Relaxed surfaces of Ga4AsSb3 (I-42m)

Miller indices refer to the conventional cell with roughly a = 6.0 Å, c = 12.0 Å. A slab's termination, or an adsorbate's site, needn't be the most stable one. Unless it was free, the lattice is the bulk crystal's, which may come from another functional.

A (110) slab (3 As, 12 Ga and 9 Sb atoms), relaxed in r2SCAN with the first 8 atoms held:
24
Lattice="7.364 0 0 -2.4459 6.9459 0 0 0 25.0271" pbc="T T F"
Sb 0 0 11.395
Ga 0.109 2.663 11.395
As 2.459 3.473 11.395
Ga 2.442 5.959 11.395
Ga 3.642 2.635 13.414
Sb 3.682 0 13.523
Sb -1.223 3.473 13.523
Ga -1.262 6.108 13.632
Sb 2.649 3.339 6.9
As -2.318 6.855 6.992
Ga 0.327 2.264 7.593
Ga 2.891 5.885 7.593
Ga -1.287 6.125 9.124
Sb 3.651 0.025 9.27
Ga 3.589 2.673 9.323
Sb 6.107 3.493 9.27
As 7.329 0.025 15.638
Sb 2.417 3.503 15.591
Ga -0.062 2.527 15.739
Ga 2.514 6.165 15.739
Ga -0.94 5.88 17.188
Ga 4.024 2.365 17.298
Sb -1.079 3.401 18.063
Sb 1.352 6.835 18.063

A (102) slab (5 As, 20 Ga and 15 Sb atoms), relaxed in r2SCAN:
40
Lattice="6.018 0 0 0 17.0102 0 0 0 22.9679" pbc="T T F"
Sb 3.053 2.06 6.948
Sb 3.14 6.461 6.941
Sb 3.068 14.887 6.931
As 3.07 10.613 7.121
Ga 1.844 4.299 7.648
Ga 1.839 8.603 7.715
Ga 1.919 12.656 7.735
Ga 1.695 16.968 7.777
Ga 4.449 2.013 9.238
Sb 5.873 4.257 9.335
Ga 4.296 10.653 9.276
Ga 4.403 14.966 9.252
Ga 4.274 6.381 9.371
Sb 5.867 8.512 9.408
Sb 5.881 12.768 9.351
As 5.867 16.982 9.373
Ga 1.307 0.005 11.398
Sb 2.918 2.115 11.42
Ga 1.469 4.334 11.441
As 2.898 6.376 11.484
Ga 1.469 8.418 11.527
Sb 2.918 10.637 11.548
Sb 2.908 14.881 11.484
Ga 1.307 12.747 11.57
Sb 5.867 4.24 13.56
Ga 4.274 6.371 13.597
Sb 5.873 8.495 13.633
As 5.867 12.78 13.595
Sb 5.881 16.994 13.617
Ga 4.296 2.099 13.692
Ga 4.449 10.739 13.73
Ga 4.403 14.796 13.716
Ga 1.919 0.096 15.233
Ga 1.695 12.794 15.191
Ga 1.839 4.149 15.253
Ga 1.844 8.453 15.32
As 3.07 2.139 15.847
Sb 3.14 6.291 16.027
Sb 3.053 10.692 16.02
Sb 3.068 14.875 16.037

A (211) slab (4 As, 16 Ga and 12 Sb atoms), relaxed in r2SCAN with the first 12 atoms held:
32
Lattice="7.364 0 0 -0.0132 11.2544 0 0 0 24.5461" pbc="T T F"
Sb 6.128 5.626 10.423
Ga 3.629 6.443 10.639
As 4.905 1.606 11.079
Ga 2.555 2.356 11.386
Sb 3.669 8.841 11.736
Ga 1.17 9.576 12.153
Sb 2.446 4.821 12.393
Ga 7.334 5.735 12.766
Sb 1.223 0.802 13.049
Ga 6.088 1.618 13.265
As 7.351 8.036 13.706
Ga 5.001 8.786 14.012
Sb 4.744 2.677 7.099
Sb 4.046 11.116 7.457
Ga 2.749 4.065 8.08
As 2.717 6.49 8.293
Ga 1.714 0.033 8.527
Ga 0.543 7.062 9.146
Sb 1.039 2.447 9.152
Ga 5.875 3.142 9.473
Sb 0.025 9.613 9.705
Ga 4.8 10.622 10.016
Sb 6.042 4.075 14.355
Ga 3.494 4.828 14.847
Sb 4.907 11.249 14.967
Ga 2.482 0.92 15.488
Ga 1.556 8.453 15.574
Sb 3.845 7.241 15.896
Ga 0.289 3.005 16.12
As 2.63 3.201 16.49
Ga 6.891 0.676 16.56
Sb 1.456 10.41 17.308

A (101) slab (6 As, 24 Ga and 18 Sb atoms), relaxed in r2SCAN:
48
Lattice="6.018 0 0 0 13.4423 0 0 0 30.4238" pbc="T T F"
Sb 5.477 5.851 7.294
Sb 0.009 1.361 8.121
Sb 3.37 7.74 8.179
Ga 4.655 3.623 8.433
Ga 2.59 10.63 8.603
Ga 1.488 6.064 9.145
Ga 4.865 12.802 9.455
As 0.075 10.67 9.75
As 2.758 4.022 9.898
Ga 1.377 2.004 10.348
Ga 4.533 8.758 10.393
Sb 2.905 13.404 11.137
Sb 6 6.741 11.228
Ga 4.341 4.715 11.747
Ga 1.333 11.357 11.785
Sb 5.915 2.666 12.478
Sb 2.958 9.373 12.494
Ga 4.34 0.68 13.258
Ga 1.37 7.4 13.346
Sb 2.962 5.374 13.898
Sb 5.934 12.103 13.879
Ga 1.509 3.263 14.529
Ga 4.515 9.986 14.567
As 2.922 1.323 15.18
As 5.931 8.064 15.244
Ga 4.519 6.123 15.894
Ga 1.506 12.843 15.857
Sb 5.971 4.013 16.526
Sb 2.925 10.726 16.544
Ga 4.379 1.987 17.078
Ga 1.331 8.706 17.166
Sb 5.967 0.014 17.929
Sb 2.906 6.72 17.945
Ga 4.342 11.472 18.639
Ga 1.332 4.672 18.677
Sb 2.991 2.645 19.196
Sb 5.914 9.425 19.287
Ga 1.524 0.628 20.03
Ga 4.386 7.382 20.075
As 5.767 5.364 20.526
As 3.084 12.159 20.674
Ga 1.856 10.026 20.969
Ga 4.497 3.323 21.279
Ga 5.599 12.199 21.821
Ga 1.646 5.764 21.99
Sb 0.361 1.647 22.245
Sb 3.019 8.025 22.302
Sb 2.468 3.535 23.129
